Relaxed structures from a DFT study of Tl on Ga's site at the extrinsic stacking fault on (111) in GaAs (F-43m)

They can include metastable forms, forms that only their symmetry keeps from distorting, and reference structures, such as a clean host or a free molecule. Many lattices were held, and may come from another functional. Learned potentials proposed many of the starting structures, and made any amorphous part.

A periodic cell with the fault and a point defect at one site (84 As, 83 Ga and 1 Tl atoms), relaxed in r2SCAN:
168
Lattice="12.0318 -6.9465 0 0 13.8931 0 0 0 22.9622" pbc="T T T"
As 6.015 -3.473 2.436
As 10.026 -3.474 2.436
As 4.011 0.001 2.436
As 8.021 0 2.438
As 2.007 3.473 2.436
As 6.017 3.475 2.436
As 10.027 3.473 2.436
As -0.001 6.944 2.436
As 4.01 6.946 2.438
As 8.021 6.947 2.437
As 2.004 10.419 2.436
As 0.001 0 2.618
Ga 8.02 -4.63 3.256
Ga 2.03 -1.172 3.296
Ga 6.016 -1.158 3.256
Ga 10.026 -1.159 3.257
Ga 0.001 2.342 3.296
Ga 4.012 2.317 3.256
Ga 8.022 2.316 3.257
Ga 2.005 5.789 3.257
Ga 6.016 5.79 3.257
Ga 10.004 5.776 3.296
Ga -0.001 9.26 3.256
Ga 4.01 9.262 3.257
As 8.022 -4.632 5.712
As 2.022 -1.167 5.743
As 6.018 -1.16 5.712
As 10.028 -1.156 5.713
As 0.001 2.334 5.743
As 4.011 2.316 5.711
As 8.019 2.316 5.713
As 2.004 5.791 5.713
As 6.015 5.787 5.713
As 10.012 5.779 5.743
As 0 9.262 5.712
As 4.013 9.262 5.713
Ga 10.025 -5.788 6.542
Ga 8.024 -2.315 6.535
Ga 2.009 1.159 6.542
Ga 6.016 1.155 6.535
Ga 10.025 1.159 6.535
Ga 4.009 4.632 6.535
Ga 2.008 8.106 6.535
Ga 6.017 8.102 6.535
Ga 0.001 11.575 6.542
Ga 4.024 -2.322 6.556
Ga 0.001 4.645 6.556
Ga 8.01 4.624 6.556
As 10.026 -5.789 9.01
As 4.017 -2.319 9.019
As 8.023 -2.316 9.004
As 2.007 1.158 9.01
As 6.015 1.157 9.004
As 10.027 1.159 9.004
As 0.001 4.637 9.019
As 4.01 4.63 9.004
As 8.016 4.627 9.02
As 2.006 8.105 9.004
As 6.018 8.103 9.004
As 0 11.576 9.01
Ga 8.021 -4.631 9.827
Ga 2.007 -1.159 9.826
Ga 6.021 -1.157 9.827
Ga 10.023 -1.155 9.828
Ga 0 2.316 9.826
Ga 4.012 2.316 9.827
Ga 8.02 2.31 9.828
Ga 2.009 5.792 9.828
Ga 6.011 5.79 9.828
Ga 10.025 5.787 9.827
Ga 0 9.261 9.827
Ga 4.012 9.257 9.827
As 8.021 -4.63 12.278
As 2.006 -1.158 12.277
As 6.019 -1.155 12.277
As 10.024 -1.158 12.278
As 0.001 2.315 12.278
As 4.013 2.317 12.278
As 8.023 2.313 12.278
As 2.009 5.789 12.278
As 6.015 5.791 12.278
As 10.028 5.789 12.278
As 0.001 9.26 12.278
As 4.01 9.259 12.277
Ga 6.013 -3.471 13.095
Ga 10.027 -3.473 13.099
Ga 0.001 0 13.101
Ga 4.012 0 13.098
Ga 8.022 0 13.106
Ga 2.006 3.474 13.099
Ga 6.021 3.475 13.095
Ga 10.027 3.473 13.099
Ga 0 6.942 13.095
Ga 4.011 6.946 13.106
Ga 8.022 6.946 13.099
Ga 2.006 10.419 13.098
As 6.008 -3.468 15.56
As 10.027 -3.475 15.567
As 0.002 0 15.57
As 4.011 0.002 15.566
As 8.022 0 15.574
As 2.008 3.473 15.567
As 6.027 3.479 15.561
As 10.029 3.473 15.567
As 0.001 6.935 15.56
As 4.012 6.947 15.574
As 8.023 6.948 15.566
As 2.005 10.419 15.566
Ga 8.011 -4.624 16.37
Ga 2.007 -1.158 16.389
Ga 6.014 -1.156 16.389
Ga 10.027 -1.161 16.389
Ga 0.002 2.316 16.389
Ga 4.024 2.323 16.371
Ga 8.026 2.317 16.389
Ga 2.007 5.786 16.389
Ga 6.02 5.791 16.389
Ga 10.028 5.789 16.389
Ga 0.001 9.249 16.371
Ga 4.009 9.264 16.389
As 8.001 -4.619 18.817
As 2.006 -1.158 18.845
As 6.013 -1.155 18.844
As 10.026 -1.163 18.845
As 0.002 2.315 18.845
As 4.032 2.328 18.817
As 8.026 2.317 18.845
As 2.007 5.784 18.845
As 6.02 5.792 18.845
As 10.028 5.788 18.845
As 0 9.237 18.817
As 4.007 9.263 18.844
Ga 10.002 -5.774 19.625
Ga 2.033 1.172 19.626
Ga 0.001 11.548 19.626
Ga 4.01 -2.315 19.664
Ga 8.017 -2.313 19.661
Ga 6.021 1.16 19.661
Ga 10.027 1.152 19.661
Ga 0.001 4.63 19.665
Ga 4.016 4.634 19.661
Ga 8.024 4.632 19.665
Ga 2.006 8.099 19.661
Ga 6.012 8.107 19.66
As 9.883 -5.706 22.06
As 4.005 -2.312 22.121
As 7.999 -2.298 22.118
As 10.021 1.13 22.119
As 2.149 1.241 22.061
As 6.044 1.168 22.119
As 0 4.625 22.122
As 4.033 4.65 22.119
As 8.027 4.634 22.122
As 2.01 8.075 22.119
As 5.989 8.114 22.118
As 0.001 11.411 22.061
Ga 6.009 -3.469 22.941
Ga 10.002 -3.438 22.94
Tl 0.001 0 22.944
Ga 4.055 0.004 22.94
Ga 8.021 -0.001 22.943
Ga 10.009 3.434 22.94
Ga 2.031 3.509 22.94
Ga 6.023 3.478 22.941
Ga 0 6.939 22.941
Ga 4.011 6.947 22.943
Ga 7.978 6.95 22.941
Ga 2.025 10.38 22.94
